Relaxed structures: P-3m1 MgCl2(0001) on P42/ncm AuBr(001)

14 cells of MgCl2(0001) on 9 of AuBr(001), with [10-10] along [100]; the film is strained by +4.0% and −4.4% in the plane and +0.4% along its normal. The learned potential PET-MAD placed the film on the substrate, for up to three pairs of terminations. DFT then relaxed up to 6 Å on each side of the interface, with the rest of the substrate held and the rest of the film rigid, and the same atoms of each slab alone.

The interface (54 Au, 54 Br, 112 Cl and 56 Mg atoms), relaxed in r2SCAN+rVV10:
276
Lattice="-12.5509 0 0 -4.1836 -12.5509 0 0 0 53.76" pbc="T T F"
Br -12.549 -10.462 6.869
Br -8.365 -10.462 6.869
Br -4.181 -10.462 6.869
Br -12.549 -6.278 6.869
Br -8.365 -6.278 6.869
Br -4.181 -6.278 6.869
Br -12.549 -2.094 6.869
Br -8.365 -2.094 6.869
Br -4.181 -2.094 6.869
Au -15.687 -11.51 8.861
Au -11.503 -11.51 8.861
Au -7.319 -11.51 8.861
Au -13.593 -9.42 8.864
Au -9.41 -9.42 8.864
Au -5.226 -9.42 8.864
Au -11.503 -7.326 8.861
Au -7.319 -7.326 8.861
Au -3.136 -7.326 8.861
Au -13.593 -5.236 8.864
Au -9.41 -5.236 8.864
Au -5.226 -5.236 8.864
Au -11.503 -3.142 8.861
Au -7.319 -3.142 8.861
Au -3.136 -3.142 8.861
Au -9.41 -1.053 8.864
Au -5.226 -1.053 8.864
Au -1.042 -1.053 8.864
Br -14.64 -8.375 10.848
Br -10.456 -8.375 10.848
Br -6.273 -8.375 10.848
Br -10.456 -4.191 10.848
Br -6.273 -4.191 10.848
Br -2.089 -4.191 10.848
Br -10.456 -0.007 10.848
Br -6.273 -0.007 10.848
Br -2.089 -0.007 10.848
Br -12.551 -10.459 13.15
Br -8.367 -10.459 13.15
Br -4.184 -10.459 13.15
Br -12.551 -6.275 13.15
Br -8.367 -6.275 13.15
Br -4.184 -6.275 13.15
Br -12.551 -2.092 13.15
Br -8.367 -2.092 13.15
Br -4.184 -2.092 13.15
Au -13.597 -11.505 15.136
Au -9.413 -11.505 15.136
Au -5.23 -11.505 15.136
Au -11.505 -9.413 15.136
Au -7.321 -9.413 15.136
Au -3.138 -9.413 15.136
Au -13.597 -7.321 15.136
Au -9.413 -7.321 15.136
Au -5.23 -7.321 15.136
Au -11.505 -5.23 15.136
Au -7.321 -5.23 15.136
Au -3.138 -5.23 15.136
Au -9.413 -3.138 15.136
Au -5.23 -3.138 15.136
Au -1.046 -3.138 15.136
Au -11.505 -1.046 15.136
Au -7.321 -1.046 15.136
Au -3.138 -1.046 15.136
Br -14.643 -8.367 17.122
Br -10.459 -8.367 17.122
Br -6.276 -8.367 17.122
Br -10.459 -4.184 17.122
Br -6.276 -4.184 17.122
Br -2.092 -4.184 17.122
Br -10.459 0 17.122
Br -6.275 0 17.122
Br -2.092 0 17.122
Br -12.544 -10.481 19.412
Br -8.369 -10.457 19.402
Br -4.18 -10.449 19.436
Br -12.545 -6.285 19.383
Br -8.369 -6.276 19.428
Br -4.177 -6.277 19.437
Br -12.548 -2.084 19.4
Br -8.365 -2.106 19.441
Br -4.181 -2.095 19.409
Au -15.681 -11.505 21.413
Au -11.497 -11.532 21.394
Au -7.317 -11.499 21.381
Au -13.586 -9.426 21.392
Au -9.424 -9.417 21.384
Au -5.231 -9.397 21.415
Au -11.506 -7.335 21.368
Au -7.322 -7.32 21.41
Au -3.115 -7.33 21.41
Au -13.586 -5.23 21.363
Au -9.429 -5.229 21.405
Au -5.224 -5.232 21.419
Au -7.315 -3.157 21.422
Au -11.509 -3.137 21.383
Au -3.12 -3.142 21.383
Au -9.418 -1.052 21.418
Au -5.227 -1.057 21.394
Au -1.045 -1.029 21.378
Br -6.263 -12.528 23.37
Br -14.609 -8.383 23.391
Br -10.484 -8.381 23.368
Br -6.275 -8.348 23.405
Br -10.489 -4.178 23.385
Br -6.271 -4.2 23.415
Br -2.057 -4.186 23.363
Br -10.462 -0.003 23.406
Br -6.279 -0.033 23.388
Cl -16.149 -11.534 26.625
Cl -12.842 -9.746 26.614
Cl -12.552 -6.16 26.61
Cl -12.258 -2.573 26.612
Cl -8.946 -0.783 26.629
Cl -9.838 -11.523 26.684
Cl -6.578 -9.752 26.68
Cl -9.533 -7.945 26.68
Cl -3.305 -7.944 26.651
Cl -6.272 -6.157 26.669
Cl -9.236 -4.365 26.656
Cl -3.004 -4.361 26.676
Cl -5.963 -2.558 26.673
Cl -2.698 -0.784 26.687
Mg -5.666 -11.555 28.044
Mg -11.944 -11.546 28.013
Mg -14.933 -9.762 27.995
Mg -11.646 -7.963 28.001
Mg -5.372 -7.966 28.047
Mg -2.083 -6.176 28.016
Mg -11.345 -4.38 27.989
Mg -8.055 -2.58 28.031
Mg -1.781 -2.591 28.036
Mg -11.046 -0.797 27.983
Mg -8.652 -9.755 28.069
Mg -8.351 -6.166 28.052
Mg -5.075 -4.377 28.055
Mg -4.772 -0.79 28.068
Cl -14.034 -11.569 29.373
Cl -7.747 -11.567 29.439
Cl -10.759 -9.765 29.405
Cl -4.454 -9.78 29.405
Cl -13.729 -7.987 29.378
Cl -7.45 -7.974 29.434
Cl -10.457 -6.181 29.392
Cl -4.163 -6.193 29.418
Cl -13.42 -4.405 29.387
Cl -7.158 -4.386 29.425
Cl -10.153 -2.599 29.379
Cl -3.865 -2.606 29.432
Cl -6.87 -0.8 29.415
Cl -0.564 -0.818 29.396
Cl -16.097 -11.684 32.491
Cl -9.821 -11.684 32.491
Cl -12.81 -9.891 32.491
Cl -6.534 -9.891 32.491
Cl -9.523 -8.098 32.491
Cl -3.247 -8.098 32.491
Cl -12.511 -6.305 32.491
Cl -6.235 -6.305 32.491
Cl -9.224 -4.512 32.491
Cl -2.948 -4.512 32.491
Cl -12.212 -2.719 32.491
Cl -5.936 -2.719 32.491
Cl -8.925 -0.926 32.491
Cl -2.649 -0.926 32.491
Mg -11.907 -11.697 33.862
Mg -5.632 -11.697 33.862
Mg -14.896 -9.904 33.862
Mg -8.62 -9.904 33.862
Mg -11.608 -8.111 33.862
Mg -5.333 -8.111 33.862
Mg -14.597 -6.318 33.862
Mg -8.321 -6.318 33.862
Mg -11.31 -4.525 33.862
Mg -5.034 -4.525 33.862
Mg -8.023 -2.732 33.862
Mg -1.747 -2.732 33.862
Mg -11.011 -0.939 33.862
Mg -4.735 -0.939 33.862
Cl -13.994 -11.71 35.233
Cl -7.719 -11.71 35.233
Cl -10.707 -9.917 35.233
Cl -4.431 -9.917 35.233
Cl -13.695 -8.124 35.233
Cl -7.42 -8.124 35.233
Cl -10.408 -6.331 35.233
Cl -4.133 -6.331 35.233
Cl -13.396 -4.538 35.233
Cl -7.121 -4.538 35.233
Cl -10.109 -2.745 35.233
Cl -3.834 -2.745 35.233
Cl -6.822 -0.952 35.233
Cl -0.547 -0.952 35.233
Cl -16.097 -11.684 38.357
Cl -9.821 -11.684 38.357
Cl -12.81 -9.891 38.357
Cl -6.534 -9.891 38.357
Cl -9.523 -8.098 38.357
Cl -3.247 -8.098 38.357
Cl -12.511 -6.305 38.357
Cl -6.235 -6.305 38.357
Cl -9.224 -4.512 38.357
Cl -2.948 -4.512 38.357
Cl -12.212 -2.719 38.357
Cl -5.936 -2.719 38.357
Cl -8.925 -0.926 38.357
Cl -2.649 -0.926 38.357
Mg -11.907 -11.697 39.729
Mg -5.632 -11.697 39.729
Mg -14.896 -9.904 39.729
Mg -8.62 -9.904 39.729
Mg -11.608 -8.111 39.729
Mg -5.333 -8.111 39.729
Mg -14.597 -6.318 39.729
Mg -8.321 -6.318 39.729
Mg -11.31 -4.525 39.729
Mg -5.034 -4.525 39.729
Mg -8.023 -2.732 39.729
Mg -1.747 -2.732 39.729
Mg -11.011 -0.939 39.729
Mg -4.735 -0.939 39.729
Cl -13.994 -11.71 41.099
Cl -7.719 -11.71 41.099
Cl -10.707 -9.917 41.099
Cl -4.431 -9.917 41.099
Cl -13.695 -8.124 41.099
Cl -7.42 -8.124 41.099
Cl -10.408 -6.331 41.099
Cl -4.133 -6.331 41.099
Cl -13.396 -4.538 41.099
Cl -7.121 -4.538 41.099
Cl -10.109 -2.745 41.099
Cl -3.834 -2.745 41.099
Cl -6.822 -0.952 41.099
Cl -0.547 -0.952 41.099
Cl -16.076 -11.807 44.166
Cl -9.801 -11.807 44.166
Cl -12.789 -10.014 44.166
Cl -6.514 -10.014 44.166
Cl -9.502 -8.221 44.166
Cl -3.226 -8.221 44.166
Cl -12.49 -6.428 44.166
Cl -6.215 -6.428 44.166
Cl -9.203 -4.635 44.166
Cl -2.928 -4.635 44.166
Cl -12.191 -2.842 44.166
Cl -5.916 -2.842 44.166
Cl -8.904 -1.049 44.166
Cl -2.629 -1.049 44.166
Mg -11.888 -11.823 45.536
Mg -5.613 -11.823 45.536
Mg -14.877 -10.03 45.536
Mg -8.601 -10.03 45.536
Mg -11.589 -8.237 45.536
Mg -5.314 -8.237 45.536
Mg -14.578 -6.444 45.536
Mg -8.302 -6.444 45.536
Mg -11.29 -4.651 45.536
Mg -5.015 -4.651 45.536
Mg -8.003 -2.858 45.536
Mg -1.728 -2.858 45.536
Mg -10.992 -1.065 45.536
Mg -4.716 -1.065 45.536
Cl -13.972 -11.84 46.913
Cl -7.696 -11.84 46.913
Cl -10.684 -10.047 46.913
Cl -4.409 -10.047 46.913
Cl -13.673 -8.254 46.913
Cl -7.397 -8.254 46.913
Cl -10.386 -6.461 46.913
Cl -4.11 -6.461 46.913
Cl -13.374 -4.668 46.913
Cl -7.098 -4.668 46.913
Cl -10.087 -2.875 46.913
Cl -3.811 -2.875 46.913
Cl -6.8 -1.082 46.913
Cl -0.524 -1.082 46.913

The strained slab of P-3m1 MgCl2(0001) alone (112 Cl and 56 Mg atoms), relaxed in r2SCAN+rVV10:
168
Lattice="-12.5509 0 0 -4.1836 -12.5509 0 0 0 33.6" pbc="T T F"
Cl -16.138 -11.528 6.675
Cl -9.86 -11.53 6.676
Cl -12.849 -9.738 6.676
Cl -6.574 -9.736 6.674
Cl -9.562 -7.944 6.675
Cl -3.286 -7.943 6.676
Cl -6.275 -6.152 6.674
Cl -12.551 -6.15 6.676
Cl -9.264 -4.358 6.677
Cl -2.987 -4.358 6.675
Cl -12.251 -2.564 6.676
Cl -5.977 -2.566 6.674
Cl -8.963 -0.773 6.675
Cl -2.689 -0.77 6.675
Mg -11.946 -11.544 8.056
Mg -5.671 -11.542 8.056
Mg -14.935 -9.751 8.056
Mg -8.659 -9.75 8.055
Mg -11.648 -7.957 8.055
Mg -5.372 -7.957 8.056
Mg -8.36 -6.166 8.056
Mg -2.085 -6.164 8.056
Mg -11.35 -4.371 8.056
Mg -5.074 -4.372 8.055
Mg -8.061 -2.579 8.056
Mg -1.786 -2.578 8.056
Mg -11.05 -0.784 8.055
Mg -4.775 -0.787 8.055
Cl -14.03 -11.561 9.426
Cl -7.757 -11.562 9.424
Cl -10.743 -9.768 9.423
Cl -4.469 -9.768 9.426
Cl -13.733 -7.975 9.425
Cl -7.457 -7.977 9.425
Cl -10.446 -6.183 9.424
Cl -4.17 -6.183 9.424
Cl -13.434 -4.39 9.426
Cl -7.158 -4.391 9.425
Cl -10.147 -2.596 9.424
Cl -3.872 -2.598 9.425
Cl -6.86 -0.805 9.425
Cl -0.584 -0.803 9.425
Cl -16.095 -11.682 12.504
Cl -9.819 -11.682 12.504
Cl -12.808 -9.889 12.504
Cl -6.532 -9.889 12.504
Cl -9.521 -8.096 12.504
Cl -3.245 -8.096 12.504
Cl -12.509 -6.303 12.504
Cl -6.233 -6.303 12.504
Cl -9.222 -4.51 12.504
Cl -2.946 -4.51 12.504
Cl -12.21 -2.717 12.504
Cl -5.934 -2.717 12.504
Cl -8.923 -0.924 12.504
Cl -2.647 -0.924 12.504
Mg -11.905 -11.694 13.875
Mg -5.63 -11.694 13.875
Mg -14.894 -9.901 13.875
Mg -8.618 -9.901 13.875
Mg -11.607 -8.108 13.875
Mg -5.331 -8.108 13.875
Mg -14.595 -6.315 13.875
Mg -8.319 -6.315 13.875
Mg -11.308 -4.522 13.875
Mg -5.032 -4.522 13.875
Mg -8.021 -2.729 13.875
Mg -1.745 -2.729 13.875
Mg -11.009 -0.936 13.875
Mg -4.733 -0.936 13.875
Cl -13.992 -11.708 15.246
Cl -7.717 -11.708 15.246
Cl -10.705 -9.915 15.246
Cl -4.429 -9.915 15.246
Cl -13.693 -8.122 15.246
Cl -7.418 -8.122 15.246
Cl -10.406 -6.329 15.246
Cl -4.131 -6.329 15.246
Cl -13.394 -4.536 15.246
Cl -7.119 -4.536 15.246
Cl -10.107 -2.743 15.246
Cl -3.832 -2.743 15.246
Cl -6.82 -0.95 15.246
Cl -0.545 -0.95 15.246
Cl -16.095 -11.682 18.37
Cl -9.819 -11.682 18.37
Cl -12.808 -9.889 18.37
Cl -6.532 -9.889 18.37
Cl -9.521 -8.096 18.37
Cl -3.245 -8.096 18.37
Cl -12.509 -6.303 18.37
Cl -6.233 -6.303 18.37
Cl -9.222 -4.51 18.37
Cl -2.946 -4.51 18.37
Cl -12.21 -2.717 18.37
Cl -5.934 -2.717 18.37
Cl -8.923 -0.924 18.37
Cl -2.647 -0.924 18.37
Mg -11.905 -11.694 19.742
Mg -5.63 -11.694 19.742
Mg -14.894 -9.901 19.742
Mg -8.618 -9.901 19.742
Mg -11.607 -8.108 19.742
Mg -5.331 -8.108 19.742
Mg -14.595 -6.315 19.742
Mg -8.319 -6.315 19.742
Mg -11.308 -4.522 19.742
Mg -5.032 -4.522 19.742
Mg -8.021 -2.729 19.742
Mg -1.745 -2.729 19.742
Mg -11.009 -0.936 19.742
Mg -4.733 -0.936 19.742
Cl -13.992 -11.708 21.112
Cl -7.717 -11.708 21.112
Cl -10.705 -9.915 21.112
Cl -4.429 -9.915 21.112
Cl -13.693 -8.122 21.112
Cl -7.418 -8.122 21.112
Cl -10.406 -6.329 21.112
Cl -4.131 -6.329 21.112
Cl -13.394 -4.536 21.112
Cl -7.119 -4.536 21.112
Cl -10.107 -2.743 21.112
Cl -3.832 -2.743 21.112
Cl -6.82 -0.95 21.112
Cl -0.545 -0.95 21.112
Cl -16.074 -11.804 24.179
Cl -9.799 -11.804 24.179
Cl -12.787 -10.011 24.179
Cl -6.512 -10.011 24.179
Cl -9.5 -8.218 24.179
Cl -3.224 -8.218 24.179
Cl -12.488 -6.425 24.179
Cl -6.213 -6.425 24.179
Cl -9.201 -4.632 24.179
Cl -2.926 -4.632 24.179
Cl -12.189 -2.839 24.179
Cl -5.914 -2.839 24.179
Cl -8.902 -1.046 24.179
Cl -2.627 -1.046 24.179
Mg -11.886 -11.82 25.549
Mg -5.611 -11.82 25.549
Mg -14.874 -10.027 25.549
Mg -8.599 -10.027 25.549
Mg -11.587 -8.234 25.549
Mg -5.312 -8.234 25.549
Mg -14.576 -6.441 25.549
Mg -8.3 -6.441 25.549
Mg -11.289 -4.648 25.549
Mg -5.013 -4.648 25.549
Mg -8.001 -2.856 25.549
Mg -1.726 -2.856 25.549
Mg -10.99 -1.062 25.549
Mg -4.714 -1.062 25.549
Cl -13.97 -11.837 26.926
Cl -7.694 -11.837 26.926
Cl -10.682 -10.044 26.926
Cl -4.407 -10.044 26.926
Cl -13.671 -8.251 26.926
Cl -7.395 -8.251 26.926
Cl -10.384 -6.458 26.926
Cl -4.108 -6.458 26.926
Cl -13.372 -4.665 26.926
Cl -7.096 -4.665 26.926
Cl -10.085 -2.872 26.926
Cl -3.809 -2.872 26.926
Cl -6.798 -1.079 26.926
Cl -0.522 -1.079 26.926
